Relaxed structures from a DFT study of an adlayer of atomic Ir on Si-terminated IrSi(011) (axes b < a < c)

They can include metastable forms and reference structures, such as a clean host or a free molecule. Learned potentials proposed many of the starting structures, and made any amorphous part.

A slab (Ir49Si48), relaxed in rev-vdW-DF2 with the first 48 atoms held:
97
Lattice="13.176 0 0 -5.5698 11.9409 0 0 0 25" pbc="T T F"
Si 6.923 2.416 6
Si -0.296 2.818 6
Si 2.237 5.401 6
Si 8.194 5.803 6
Si -2.449 8.386 6
Si 3.507 8.788 6
Si 6.04 11.371 6
Si -1.179 11.774 6
Ir 0.398 0.6 6.788
Ir 4.62 2.107 6.788
Ir 8.888 3.585 6.788
Ir -0.066 5.092 6.788
Ir 4.201 6.571 6.788
Ir 8.423 8.078 6.788
Ir -0.485 9.556 6.788
Ir 3.737 11.063 6.788
Ir 6.696 0.194 7.05
Ir 10.963 1.672 7.05
Ir 2.009 3.179 7.05
Ir 6.277 4.657 7.05
Ir -2.677 6.164 7.05
Ir 1.59 7.643 7.05
Ir 5.812 9.15 7.05
Ir -3.096 10.628 7.05
Si 2.703 0.961 7.837
Si 8.66 1.364 7.837
Si 11.193 3.947 7.837
Si 3.973 4.349 7.837
Si 6.506 6.932 7.837
Si -0.713 7.334 7.837
Si 1.82 9.917 7.837
Si 7.777 10.319 7.837
Si 12.434 0.724 8.916
Si 5.215 1.126 8.916
Si 7.747 3.709 8.916
Si 0.528 4.111 8.916
Si 3.061 6.694 8.916
Si 9.018 7.096 8.916
Si -1.625 9.68 8.916
Si 4.331 10.082 8.916
Ir 10.131 0.415 9.704
Ir 1.222 1.894 9.704
Ir 5.444 3.401 9.704
Ir 9.712 4.879 9.704
Ir 0.758 6.386 9.704
Ir 5.025 7.864 9.704
Ir -3.929 9.371 9.704
Ir 0.339 10.849 9.704
Ir 7.526 1.499 9.925
Ir -1.372 2.983 9.922
Ir 2.843 4.488 9.921
Ir 7.117 5.968 9.918
Ir -1.821 7.502 9.938
Ir 2.431 8.966 9.927
Ir 6.646 10.464 9.915
Ir -2.274 11.928 9.928
Si 4.824 5.641 10.75
Si 7.311 8.25 10.749
Si 3.521 2.266 10.779
Si 9.513 2.652 10.755
Si -1.168 5.262 10.751
Si 0.156 8.636 10.785
Si 2.604 11.253 10.788
Si -4.564 11.613 10.767
Si -0.788 11.168 11.753
Si 0.143 2.166 11.891
Si 6.161 2.543 11.881
Si 8.626 5.151 11.887
Si 1.469 5.5 11.882
Si 3.93 8.14 11.867
Si -3.259 8.493 11.856
Si 5.299 11.507 11.88
Ir 11.009 1.88 12.621
Ir 2.205 3.296 12.609
Ir 6.318 4.876 12.602
Ir -2.508 6.282 12.596
Ir 1.604 7.857 12.614
Ir 5.979 9.286 12.597
Ir 6.845 0.385 12.704
Ir -3.044 10.8 12.708
Ir 8.398 2.913 12.816
Ir -0.46 4.354 12.815
Ir 3.701 5.904 12.81
Ir 8.012 7.345 12.812
Ir -1.089 8.825 12.814
Ir 3.344 10.332 12.817
Ir 7.535 11.869 12.848
Ir 4.244 1.42 12.954
Si 9.121 0.672 13.438
Si 10.366 4.081 13.418
Si -0.263 6.637 13.428
Si 5.671 7.075 13.427
Si 1.885 1.104 13.48
Si 4.452 3.7 13.459
Si 8.219 9.614 13.459
Si 1.31 9.815 13.877
Ir -0.583 11.006 14.083

A slab (Ir49Si48), relaxed in rev-vdW-DF2 with the first 48 atoms held:
97
Lattice="13.176 0 0 -5.5698 11.9409 0 0 0 25" pbc="T T F"
Si 6.923 2.416 6
Si -0.296 2.818 6
Si 2.237 5.401 6
Si 8.194 5.803 6
Si -2.449 8.386 6
Si 3.507 8.788 6
Si 6.04 11.371 6
Si -1.179 11.774 6
Ir 0.398 0.6 6.788
Ir 4.62 2.107 6.788
Ir 8.888 3.585 6.788
Ir -0.066 5.092 6.788
Ir 4.201 6.571 6.788
Ir 8.423 8.078 6.788
Ir -0.485 9.556 6.788
Ir 3.737 11.063 6.788
Ir 6.696 0.194 7.05
Ir 10.963 1.672 7.05
Ir 2.009 3.179 7.05
Ir 6.277 4.657 7.05
Ir -2.677 6.164 7.05
Ir 1.59 7.643 7.05
Ir 5.812 9.15 7.05
Ir -3.096 10.628 7.05
Si 2.703 0.961 7.837
Si 8.66 1.364 7.837
Si 11.193 3.947 7.837
Si 3.973 4.349 7.837
Si 6.506 6.932 7.837
Si -0.713 7.334 7.837
Si 1.82 9.917 7.837
Si 7.777 10.319 7.837
Si 12.434 0.724 8.916
Si 5.215 1.126 8.916
Si 7.747 3.709 8.916
Si 0.528 4.111 8.916
Si 3.061 6.694 8.916
Si 9.018 7.096 8.916
Si -1.625 9.68 8.916
Si 4.331 10.082 8.916
Ir 10.131 0.415 9.704
Ir 1.222 1.894 9.704
Ir 5.444 3.401 9.704
Ir 9.712 4.879 9.704
Ir 0.758 6.386 9.704
Ir 5.025 7.864 9.704
Ir -3.929 9.371 9.704
Ir 0.339 10.849 9.704
Ir 7.523 1.508 9.909
Ir -1.382 2.974 9.918
Ir 2.842 4.502 9.894
Ir 7.106 5.955 9.927
Ir -1.848 7.48 9.912
Ir 2.428 8.946 9.918
Ir 6.649 10.466 9.923
Ir -2.267 11.917 9.907
Si 3.544 2.266 10.665
Si 9.499 2.653 10.748
Si -1.178 5.261 10.733
Si 7.314 8.245 10.746
Si 0.138 8.618 10.747
Si 2.636 11.229 10.738
Si 4.831 5.615 10.771
Si -4.552 11.6 10.785
Si 1.448 5.502 11.843
Si 0.094 2.11 11.879
Si 6.104 2.514 11.895
Si 8.576 5.129 11.889
Si 3.92 8.11 11.883
Si -3.234 8.486 11.889
Si -0.773 11.091 11.87
Si 5.277 11.459 11.889
Ir 2.116 3.26 12.369
Ir 6.859 0.292 12.56
Ir 10.976 1.856 12.605
Ir -2.53 6.261 12.579
Ir 1.618 7.819 12.609
Ir 5.968 9.242 12.608
Ir -3.079 10.821 12.63
Ir 4.157 1.323 12.71
Ir 6.278 4.817 12.674
Ir 8.364 2.885 12.809
Ir -0.493 4.337 12.79
Ir 3.678 5.852 12.812
Ir 7.998 7.323 12.805
Ir -0.988 8.857 12.81
Ir 3.324 10.304 12.801
Ir 7.511 11.868 12.864
Si 9.103 0.642 13.419
Si 10.346 4.051 13.412
Si -0.27 6.61 13.412
Si 5.661 7.017 13.439
Si 8.223 9.6 13.434
Si 0.989 10.024 13.412
Si 1.908 1.052 13.607
Si 4.416 3.574 13.575
Ir 2.647 2.834 14.879

A slab (Ir52Si48), relaxed in rev-vdW-DF2 with the first 48 atoms held:
100
Lattice="13.176 0 0 -5.5698 11.9409 0 0 0 25" pbc="T T F"
Si 6.923 2.416 6
Si -0.296 2.818 6
Si 2.237 5.401 6
Si 8.194 5.803 6
Si -2.449 8.386 6
Si 3.507 8.788 6
Si 6.04 11.371 6
Si -1.179 11.774 6
Ir 0.398 0.6 6.788
Ir 4.62 2.107 6.788
Ir 8.888 3.585 6.788
Ir -0.066 5.092 6.788
Ir 4.201 6.571 6.788
Ir 8.423 8.078 6.788
Ir -0.485 9.556 6.788
Ir 3.737 11.063 6.788
Ir 6.696 0.194 7.05
Ir 10.963 1.672 7.05
Ir 2.009 3.179 7.05
Ir 6.277 4.657 7.05
Ir -2.677 6.164 7.05
Ir 1.59 7.643 7.05
Ir 5.812 9.15 7.05
Ir -3.096 10.628 7.05
Si 2.703 0.961 7.837
Si 8.66 1.364 7.837
Si 11.193 3.947 7.837
Si 3.973 4.349 7.837
Si 6.506 6.932 7.837
Si -0.713 7.334 7.837
Si 1.82 9.917 7.837
Si 7.777 10.319 7.837
Si 12.434 0.724 8.916
Si 5.215 1.126 8.916
Si 7.747 3.709 8.916
Si 0.528 4.111 8.916
Si 3.061 6.694 8.916
Si 9.018 7.096 8.916
Si -1.625 9.68 8.916
Si 4.331 10.082 8.916
Ir 10.131 0.415 9.704
Ir 1.222 1.894 9.704
Ir 5.444 3.401 9.704
Ir 9.712 4.879 9.704
Ir 0.758 6.386 9.704
Ir 5.025 7.864 9.704
Ir -3.929 9.371 9.704
Ir 0.339 10.849 9.704
Ir 3.315 0.001 9.916
Ir 7.523 1.49 9.932
Ir -1.359 3.019 9.947
Ir 7.15 5.994 9.921
Ir -1.854 7.456 9.923
Ir 2.413 8.947 9.902
Ir 6.635 10.443 9.947
Ir 2.857 4.486 9.968
Si 4.898 5.646 10.647
Si 9.509 2.653 10.725
Si 0.057 8.682 10.732
Si -4.542 11.6 10.73
Si 3.53 2.248 10.793
Si 7.278 8.262 10.829
Si 2.635 11.189 10.837
Si -1.24 5.275 10.854
Si 1.34 5.278 11.738
Si 3.861 8.108 11.736
Si 0.126 2.101 11.882
Si 6.111 2.48 11.89
Si 8.669 5.152 11.886
Si -3.178 8.434 11.903
Si -0.745 11.106 11.88
Si 5.209 11.412 11.893
Ir 1.517 7.55 12.212
Ir 6.299 4.804 12.497
Ir 6.876 0.303 12.633
Ir 10.971 1.816 12.57
Ir 3.626 5.708 12.586
Ir -3.068 10.786 12.564
Ir 2.141 3.198 12.724
Ir 5.928 9.283 12.739
Ir 8.385 2.892 12.776
Ir -2.44 6.264 12.773
Ir 7.481 11.806 12.771
Ir 4.22 1.352 12.869
Ir -0.453 4.219 12.89
Ir 7.993 7.287 12.861
Ir -0.943 8.878 12.878
Ir 3.307 10.296 13.047
Si 8.217 9.573 13.422
Si 9.11 0.665 13.478
Si 1.845 0.993 13.467
Si 10.354 4.017 13.453
Si 4.466 3.617 13.684
Si 0.808 10.282 13.778
Si 5.966 6.591 13.998
Si -0.402 6.814 13.966
Ir 4.098 7.913 14.053
Ir 1.511 5.545 14.209
Ir 1.627 8.35 14.624
Ir 3.967 5.393 15.128

A slab (Ir52Si48), relaxed in rev-vdW-DF2 with the first 48 atoms held:
100
Lattice="13.176 0 0 -5.5698 11.9409 0 0 0 25" pbc="T T F"
Si 6.923 2.416 6
Si -0.296 2.818 6
Si 2.237 5.401 6
Si 8.194 5.803 6
Si -2.449 8.386 6
Si 3.507 8.788 6
Si 6.04 11.371 6
Si -1.179 11.774 6
Ir 0.398 0.6 6.788
Ir 4.62 2.107 6.788
Ir 8.888 3.585 6.788
Ir -0.066 5.092 6.788
Ir 4.201 6.571 6.788
Ir 8.423 8.078 6.788
Ir -0.485 9.556 6.788
Ir 3.737 11.063 6.788
Ir 6.696 0.194 7.05
Ir 10.963 1.672 7.05
Ir 2.009 3.179 7.05
Ir 6.277 4.657 7.05
Ir -2.677 6.164 7.05
Ir 1.59 7.643 7.05
Ir 5.812 9.15 7.05
Ir -3.096 10.628 7.05
Si 2.703 0.961 7.837
Si 8.66 1.364 7.837
Si 11.193 3.947 7.837
Si 3.973 4.349 7.837
Si 6.506 6.932 7.837
Si -0.713 7.334 7.837
Si 1.82 9.917 7.837
Si 7.777 10.319 7.837
Si 12.434 0.724 8.916
Si 5.215 1.126 8.916
Si 7.747 3.709 8.916
Si 0.528 4.111 8.916
Si 3.061 6.694 8.916
Si 9.018 7.096 8.916
Si -1.625 9.68 8.916
Si 4.331 10.082 8.916
Ir 10.131 0.415 9.704
Ir 1.222 1.894 9.704
Ir 5.444 3.401 9.704
Ir 9.712 4.879 9.704
Ir 0.758 6.386 9.704
Ir 5.025 7.864 9.704
Ir -3.929 9.371 9.704
Ir 0.339 10.849 9.704
Ir 3.318 0.004 9.922
Ir 7.539 1.52 9.941
Ir -1.384 3.004 9.93
Ir 2.847 4.494 9.945
Ir 7.104 5.957 9.937
Ir -1.841 7.457 9.938
Ir 2.447 8.985 9.945
Ir 6.672 10.447 9.975
Si 9.463 2.713 10.745
Si 0.137 8.626 10.75
Si -4.502 11.607 10.734
Si 3.502 2.282 10.767
Si 4.84 5.623 10.774
Si 7.333 8.211 10.82
Si 2.617 11.239 10.794
Si -1.17 5.258 10.881
Si 0.033 2.143 11.761
Si 8.607 5.168 11.779
Si 1.515 5.572 11.843
Si 5.194 11.291 11.751
Si 6.097 2.505 11.862
Si 3.984 8.089 11.884
Si -3.23 8.491 11.87
Si -0.786 11.11 11.879
Ir 10.888 1.637 12.298
Ir 6.832 0.275 12.589
Ir 2.083 3.285 12.625
Ir 1.66 7.889 12.608
Ir -3.084 10.832 12.628
Ir 6.326 4.788 12.748
Ir -2.494 6.357 12.72
Ir 4.151 1.354 12.822
Ir 8.287 2.814 12.82
Ir 3.721 5.852 12.83
Ir -0.998 8.889 12.814
Ir 5.972 9.196 12.781
Ir 7.434 11.687 12.767
Ir 3.343 10.223 12.861
Ir -0.294 4.516 13.024
Ir 8.053 7.312 12.972
Si 4.38 3.604 13.474
Si -0.198 6.754 13.478
Si 5.676 6.999 13.537
Si 8.296 9.589 13.543
Si 0.957 10.046 13.454
Si 1.85 1.03 13.622
Si 8.633 0.683 13.993
Ir -0.249 2.054 14.116
Ir 8.875 4.937 14.105
Ir 5.186 11.671 14.158
Si 11.025 4.282 14.334
Ir 10.237 2.228 14.819

A slab (Ir52Si48), relaxed in rev-vdW-DF2 with the first 48 atoms held:
100
Lattice="13.176 0 0 -5.5698 11.9409 0 0 0 25" pbc="T T F"
Si 6.923 2.416 6
Si -0.296 2.818 6
Si 2.237 5.401 6
Si 8.194 5.803 6
Si -2.449 8.386 6
Si 3.507 8.788 6
Si 6.04 11.371 6
Si -1.179 11.774 6
Ir 0.398 0.6 6.788
Ir 4.62 2.107 6.788
Ir 8.888 3.585 6.788
Ir -0.066 5.092 6.788
Ir 4.201 6.571 6.788
Ir 8.423 8.078 6.788
Ir -0.485 9.556 6.788
Ir 3.737 11.063 6.788
Ir 6.696 0.194 7.05
Ir 10.963 1.672 7.05
Ir 2.009 3.179 7.05
Ir 6.277 4.657 7.05
Ir -2.677 6.164 7.05
Ir 1.59 7.643 7.05
Ir 5.812 9.15 7.05
Ir -3.096 10.628 7.05
Si 2.703 0.961 7.837
Si 8.66 1.364 7.837
Si 11.193 3.947 7.837
Si 3.973 4.349 7.837
Si 6.506 6.932 7.837
Si -0.713 7.334 7.837
Si 1.82 9.917 7.837
Si 7.777 10.319 7.837
Si 12.434 0.724 8.916
Si 5.215 1.126 8.916
Si 7.747 3.709 8.916
Si 0.528 4.111 8.916
Si 3.061 6.694 8.916
Si 9.018 7.096 8.916
Si -1.625 9.68 8.916
Si 4.331 10.082 8.916
Ir 10.131 0.415 9.704
Ir 1.222 1.894 9.704
Ir 5.444 3.401 9.704
Ir 9.712 4.879 9.704
Ir 0.758 6.386 9.704
Ir 5.025 7.864 9.704
Ir -3.929 9.371 9.704
Ir 0.339 10.849 9.704
Ir 3.314 0 9.93
Ir 7.523 1.497 9.919
Ir -1.363 3.006 9.931
Ir -1.857 7.443 9.92
Ir 2.412 8.959 9.91
Ir 2.861 4.48 9.971
Ir 7.141 6.021 9.96
Ir 6.651 10.46 9.967
Si 9.506 2.647 10.737
Si 4.868 5.639 10.738
Si 3.51 2.264 10.777
Si -1.194 5.257 10.817
Si 0.059 8.679 10.773
Si 2.631 11.213 10.811
Si -4.502 11.584 10.774
Si 7.294 8.286 10.853
Si 3.863 8.148 11.748
Si 1.375 5.327 11.757
Si -3.113 8.467 11.756
Si 0.157 2.105 11.874
Si 6.126 2.522 11.865
Si 8.626 5.091 11.857
Si -0.692 11.157 11.867
Si 5.225 11.432 11.881
Ir 1.56 7.621 12.298
Ir 6.896 0.359 12.625
Ir 10.991 1.822 12.55
Ir 6.298 4.848 12.604
Ir -2.499 6.216 12.732
Ir -2.971 10.817 12.654
Ir 4.202 1.372 12.834
Ir 8.382 2.894 12.803
Ir 2.114 3.251 12.818
Ir -0.507 4.195 12.849
Ir 3.607 5.699 12.759
Ir 8.027 7.199 12.833
Ir 5.912 9.234 12.762
Ir 7.49 11.785 12.78
Ir -0.859 9.013 12.986
Ir 3.34 10.387 12.979
Si 9.145 0.702 13.512
Si 1.845 1.002 13.487
Si 4.488 3.607 13.509
Si 10.351 3.995 13.495
Si 5.841 6.88 13.727
Si 7.989 9.709 13.806
Si 0.948 10.328 13.804
Ir 1.233 5.65 14.134
Ir 3.819 7.922 14.099
Ir -3.28 8.512 14.094
Si -0.687 6.933 14.179
Ir 1.37 8.305 14.779

A slab (Ir56Si48), relaxed in rev-vdW-DF2 with the first 48 atoms held:
104
Lattice="13.176 0 0 -5.5698 11.9409 0 0 0 25" pbc="T T F"
Si 6.923 2.416 6
Si -0.296 2.818 6
Si 2.237 5.401 6
Si 8.194 5.803 6
Si -2.449 8.386 6
Si 3.507 8.788 6
Si 6.04 11.371 6
Si -1.179 11.774 6
Ir 0.398 0.6 6.788
Ir 4.62 2.107 6.788
Ir 8.888 3.585 6.788
Ir -0.066 5.092 6.788
Ir 4.201 6.571 6.788
Ir 8.423 8.078 6.788
Ir -0.485 9.556 6.788
Ir 3.737 11.063 6.788
Ir 6.696 0.194 7.05
Ir 10.963 1.672 7.05
Ir 2.009 3.179 7.05
Ir 6.277 4.657 7.05
Ir -2.677 6.164 7.05
Ir 1.59 7.643 7.05
Ir 5.812 9.15 7.05
Ir -3.096 10.628 7.05
Si 2.703 0.961 7.837
Si 8.66 1.364 7.837
Si 11.193 3.947 7.837
Si 3.973 4.349 7.837
Si 6.506 6.932 7.837
Si -0.713 7.334 7.837
Si 1.82 9.917 7.837
Si 7.777 10.319 7.837
Si 12.434 0.724 8.916
Si 5.215 1.126 8.916
Si 7.747 3.709 8.916
Si 0.528 4.111 8.916
Si 3.061 6.694 8.916
Si 9.018 7.096 8.916
Si -1.625 9.68 8.916
Si 4.331 10.082 8.916
Ir 10.131 0.415 9.704
Ir 1.222 1.894 9.704
Ir 5.444 3.401 9.704
Ir 9.712 4.879 9.704
Ir 0.758 6.386 9.704
Ir 5.025 7.864 9.704
Ir -3.929 9.371 9.704
Ir 0.339 10.849 9.704
Ir -1.363 2.998 9.919
Ir 2.828 4.461 9.944
Ir 7.105 5.972 9.918
Ir -1.872 7.45 9.882
Ir 2.435 8.976 9.944
Ir 3.349 0.042 9.971
Ir 7.539 1.496 9.99
Ir 6.66 10.456 9.988
Si 9.539 2.686 10.656
Si 4.78 5.655 10.723
Si 0.107 8.613 10.739
Si -4.465 11.597 10.71
Si -1.179 5.266 10.816
Si 2.582 11.222 10.82
Si 3.421 2.301 10.898
Si 7.34 8.201 10.852
Si 5.115 11.244 11.739
Si 0.087 2.103 11.75
Si 6.047 2.287 11.78
Si 8.561 5.081 11.767
Si 1.435 5.43 11.883
Si 3.935 7.977 11.885
Si -3.324 8.525 11.906
Si -0.779 11.066 11.896
Ir 10.944 1.629 12.301
Ir 6.249 4.567 12.285
Ir 1.586 7.762 12.542
Ir -2.454 6.425 12.58
Ir 7.358 11.652 12.606
Ir 8.378 2.719 12.669
Ir 5.914 9.081 12.736
Ir -3.143 10.806 12.659
Ir 6.874 0.208 12.797
Ir 2.079 3.27 12.789
Ir 3.703 5.766 12.827
Ir -1.021 8.877 12.807
Ir 3.303 10.1 12.807
Ir 4.159 1.227 12.909
Ir -0.515 4.371 12.962
Ir 8.034 7.285 13.013
Si -0.269 6.63 13.454
Si 0.951 9.94 13.488
Si 4.172 3.659 13.847
Si 5.61 6.946 13.75
Si 8.177 9.569 13.809
Si 2.006 0.812 14.003
Ir 9.272 4.939 14.004
Ir 0.018 2 14.119
Si 8.791 0.734 14.192
Ir 6.172 2.601 14.226
Si 10.841 3.195 14.193
Ir 5.158 11.369 14.168
Ir 6.882 5.186 14.697
Ir 7.737 11.486 15.147
Ir 8.614 2.769 15.338
Ir 11.092 1.438 15.639

A slab (Ir56Si48), relaxed in rev-vdW-DF2 with the first 48 atoms held:
104
Lattice="13.176 0 0 -5.5698 11.9409 0 0 0 25" pbc="T T F"
Si 6.923 2.416 6
Si -0.296 2.818 6
Si 2.237 5.401 6
Si 8.194 5.803 6
Si -2.449 8.386 6
Si 3.507 8.788 6
Si 6.04 11.371 6
Si -1.179 11.774 6
Ir 0.398 0.6 6.788
Ir 4.62 2.107 6.788
Ir 8.888 3.585 6.788
Ir -0.066 5.092 6.788
Ir 4.201 6.571 6.788
Ir 8.423 8.078 6.788
Ir -0.485 9.556 6.788
Ir 3.737 11.063 6.788
Ir 6.696 0.194 7.05
Ir 10.963 1.672 7.05
Ir 2.009 3.179 7.05
Ir 6.277 4.657 7.05
Ir -2.677 6.164 7.05
Ir 1.59 7.643 7.05
Ir 5.812 9.15 7.05
Ir -3.096 10.628 7.05
Si 2.703 0.961 7.837
Si 8.66 1.364 7.837
Si 11.193 3.947 7.837
Si 3.973 4.349 7.837
Si 6.506 6.932 7.837
Si -0.713 7.334 7.837
Si 1.82 9.917 7.837
Si 7.777 10.319 7.837
Si 12.434 0.724 8.916
Si 5.215 1.126 8.916
Si 7.747 3.709 8.916
Si 0.528 4.111 8.916
Si 3.061 6.694 8.916
Si 9.018 7.096 8.916
Si -1.625 9.68 8.916
Si 4.331 10.082 8.916
Ir 10.131 0.415 9.704
Ir 1.222 1.894 9.704
Ir 5.444 3.401 9.704
Ir 9.712 4.879 9.704
Ir 0.758 6.386 9.704
Ir 5.025 7.864 9.704
Ir -3.929 9.371 9.704
Ir 0.339 10.849 9.704
Ir -1.332 3.008 9.944
Ir 2.835 4.463 9.924
Ir 7.093 5.957 9.915
Ir -1.841 7.508 9.908
Ir 2.415 8.94 9.943
Ir 3.327 0.02 9.957
Ir 7.518 1.482 9.992
Ir 6.659 10.457 9.957
Si 9.541 2.653 10.592
Si -1.159 5.319 10.633
Si 3.474 2.272 10.827
Si 4.744 5.684 10.777
Si 7.334 8.2 10.81
Si 0.178 8.58 10.817
Si 2.583 11.203 10.818
Si -4.517 11.574 10.786
Si 0.138 2.007 11.81
Si 5.997 2.301 11.781
Si 8.524 4.982 11.801
Si 1.454 5.466 11.762
Si 3.903 8.057 11.912
Si -3.293 8.484 11.857
Si -0.76 11.048 11.914
Si 5.162 11.291 11.86
Ir 10.923 1.648 12.329
Ir 6.237 4.617 12.32
Ir -2.643 6.21 12.343
Ir 8.299 2.636 12.577
Ir -0.647 4.163 12.605
Ir 5.969 9.131 12.619
Ir 2.129 3.268 12.668
Ir 1.66 7.766 12.731
Ir -3.102 10.776 12.676
Ir -1.042 8.752 12.821
Ir 3.271 10.249 12.846
Ir 7.399 11.76 12.801
Ir 6.766 0.202 12.884
Ir 4.139 1.237 12.888
Ir 3.69 5.832 12.966
Ir 8.037 7.258 13.028
Si 8.207 9.562 13.514
Si 10.325 3.729 13.572
Si 0.906 9.896 13.554
Si 9.13 0.532 13.728
Si 1.877 0.945 13.743
Si 5.606 7.037 13.709
Si 4.118 3.684 13.919
Si -0.892 6.607 13.959
Ir 1.116 5.464 14.09
Ir 6.14 2.645 14.216
Ir -0.013 2.217 14.295
Ir 6.922 5.362 14.7
Ir 9.451 5.576 14.687
Ir 10.671 1.825 14.988
Ir 8.507 3.227 15.126
Ir -1.223 4.537 15.156

A slab (Ir56Si48), relaxed in rev-vdW-DF2 with the first 48 atoms held:
104
Lattice="13.176 0 0 -5.5698 11.9409 0 0 0 25" pbc="T T F"
Si 6.923 2.416 6
Si -0.296 2.818 6
Si 2.237 5.401 6
Si 8.194 5.803 6
Si -2.449 8.386 6
Si 3.507 8.788 6
Si 6.04 11.371 6
Si -1.179 11.774 6
Ir 0.398 0.6 6.788
Ir 4.62 2.107 6.788
Ir 8.888 3.585 6.788
Ir -0.066 5.092 6.788
Ir 4.201 6.571 6.788
Ir 8.423 8.078 6.788
Ir -0.485 9.556 6.788
Ir 3.737 11.063 6.788
Ir 6.696 0.194 7.05
Ir 10.963 1.672 7.05
Ir 2.009 3.179 7.05
Ir 6.277 4.657 7.05
Ir -2.677 6.164 7.05
Ir 1.59 7.643 7.05
Ir 5.812 9.15 7.05
Ir -3.096 10.628 7.05
Si 2.703 0.961 7.837
Si 8.66 1.364 7.837
Si 11.193 3.947 7.837
Si 3.973 4.349 7.837
Si 6.506 6.932 7.837
Si -0.713 7.334 7.837
Si 1.82 9.917 7.837
Si 7.777 10.319 7.837
Si 12.434 0.724 8.916
Si 5.215 1.126 8.916
Si 7.747 3.709 8.916
Si 0.528 4.111 8.916
Si 3.061 6.694 8.916
Si 9.018 7.096 8.916
Si -1.625 9.68 8.916
Si 4.331 10.082 8.916
Ir 10.131 0.415 9.704
Ir 1.222 1.894 9.704
Ir 5.444 3.401 9.704
Ir 9.712 4.879 9.704
Ir 0.758 6.386 9.704
Ir 5.025 7.864 9.704
Ir -3.929 9.371 9.704
Ir 0.339 10.849 9.704
Ir 2.835 4.491 9.942
Ir 7.106 5.968 9.886
Ir -1.855 7.462 9.929
Ir 6.669 10.492 9.94
Ir 3.333 0.017 9.96
Ir 7.549 1.526 9.971
Ir -1.373 3.001 9.956
Ir 2.407 8.944 9.97
Si 9.502 2.7 10.741
Si 4.773 5.665 10.731
Si -4.473 11.597 10.74
Si 3.426 2.311 10.843
Si -1.2 5.29 10.847
Si 7.407 8.185 10.768
Si 0.132 8.591 10.802
Si 2.594 11.207 10.796
Si 0.095 2.092 11.74
Si 8.607 5.155 11.749
Si 6.014 2.368 11.82
Si 3.813 7.956 11.813
Si 5.072 11.369 11.792
Si 1.428 5.556 11.897
Si -0.819 11.066 11.894
Si -3.304 8.522 11.951
Ir 6.278 4.71 12.284
Ir 5.824 9.122 12.263
Ir 10.89 1.744 12.47
Ir 6.833 0.214 12.609
Ir 7.293 11.678 12.592
Ir 2.088 3.312 12.736
Ir -2.547 6.394 12.729
Ir -3.164 10.819 12.684
Ir 4.141 1.304 12.846
Ir 8.204 2.753 12.765
Ir 3.642 5.722 12.827
Ir -1.011 8.86 12.846
Ir 1.671 7.818 12.91
Ir -0.481 4.465 12.968
Ir 7.961 7.352 12.986
Ir 3.323 10.256 12.976
Si 0.909 10.039 13.525
Si -0.279 6.673 13.575
Si 4.433 3.543 13.695
Si 8.98 0.566 13.809
Si 8.044 9.612 13.812
Si 1.98 0.953 13.883
Ir -0.08 2.093 14.069
Si 10.804 3.65 14.145
Ir 8.844 4.96 14.059
Ir 4.508 7.947 14.135
Si 6.018 6.138 14.238
Ir 5.72 10.246 14.546
Ir 6.523 3.86 14.815
Ir 11.038 0.81 15.041
Ir 9.051 2.516 15.199
Ir -5.274 11.637 15.155

A slab (Ir60Si48), relaxed in rev-vdW-DF2 with the first 48 atoms held:
108
Lattice="13.176 0 0 -5.5698 11.9409 0 0 0 25" pbc="T T F"
Si 6.923 2.416 6
Si -0.296 2.818 6
Si 2.237 5.401 6
Si 8.194 5.803 6
Si -2.449 8.386 6
Si 3.507 8.788 6
Si 6.04 11.371 6
Si -1.179 11.774 6
Ir 0.398 0.6 6.788
Ir 4.62 2.107 6.788
Ir 8.888 3.585 6.788
Ir -0.066 5.092 6.788
Ir 4.201 6.571 6.788
Ir 8.423 8.078 6.788
Ir -0.485 9.556 6.788
Ir 3.737 11.063 6.788
Ir 6.696 0.194 7.05
Ir 10.963 1.672 7.05
Ir 2.009 3.179 7.05
Ir 6.277 4.657 7.05
Ir -2.677 6.164 7.05
Ir 1.59 7.643 7.05
Ir 5.812 9.15 7.05
Ir -3.096 10.628 7.05
Si 2.703 0.961 7.837
Si 8.66 1.364 7.837
Si 11.193 3.947 7.837
Si 3.973 4.349 7.837
Si 6.506 6.932 7.837
Si -0.713 7.334 7.837
Si 1.82 9.917 7.837
Si 7.777 10.319 7.837
Si 12.434 0.724 8.916
Si 5.215 1.126 8.916
Si 7.747 3.709 8.916
Si 0.528 4.111 8.916
Si 3.061 6.694 8.916
Si 9.018 7.096 8.916
Si -1.625 9.68 8.916
Si 4.331 10.082 8.916
Ir 10.131 0.415 9.704
Ir 1.222 1.894 9.704
Ir 5.444 3.401 9.704
Ir 9.712 4.879 9.704
Ir 0.758 6.386 9.704
Ir 5.025 7.864 9.704
Ir -3.929 9.371 9.704
Ir 0.339 10.849 9.704
Ir -1.361 2.97 9.855
Ir 7.114 5.987 9.944
Ir -1.843 7.464 9.895
Ir 2.381 8.918 9.937
Ir 3.307 0.015 9.983
Ir 7.525 1.492 9.979
Ir 2.839 4.494 9.963
Ir 6.677 10.505 9.976
Si 9.518 2.662 10.6
Si -1.096 5.203 10.747
Si 7.338 8.284 10.677
Si 4.763 5.661 10.765
Si 2.637 11.156 10.848
Si -4.485 11.582 10.837
Si 3.416 2.298 10.863
Si 0.113 8.578 10.856
Si 0.126 2.121 11.783
Si 5.966 2.363 11.817
Si 8.564 4.941 11.766
Si 3.726 8.015 11.781
Si -3.224 8.46 11.763
Si 1.352 5.564 11.932
Si -0.876 11.021 11.883
Si 5.094 11.328 11.86
Ir 10.994 1.707 12.253
Ir -2.625 6.148 12.306
Ir 5.766 9.079 12.342
Ir 6.209 4.666 12.364
Ir 6.725 0.159 12.556
Ir 7.919 7.064 12.59
Ir 8.367 2.757 12.674
Ir 2.026 3.267 12.781
Ir 3.558 5.741 12.847
Ir -3.127 10.759 12.816
Ir 7.33 11.697 12.791
Ir 4.112 1.274 12.911
Ir 1.591 7.799 12.908
Ir -0.488 4.423 12.992
Ir -1.01 8.853 12.986
Ir 3.308 10.371 13.169
Si 10.443 3.707 13.57
Si 0.934 10.016 13.637
Si 1.841 0.971 13.807
Si 4.341 3.579 13.79
Si -0.526 6.641 13.816
Si 5.915 6.657 13.755
Si 8.006 9.701 14.033
Ir -3.428 8.206 14.123
Si 8.483 0.774 14.18
Ir -0.269 2.02 14.233
Ir 4.085 8.009 14.216
Ir 6.473 2.218 14.337
Ir 10.749 0.385 14.565
Ir 5.816 9.931 14.81
Ir -2.54 5.643 14.882
Ir 8.505 3.869 15.119
Ir 6.022 4.722 15.117
Ir 8.148 6.366 15.207
Ir 10.674 2.68 15.632
Ir 6.117 7.621 15.862
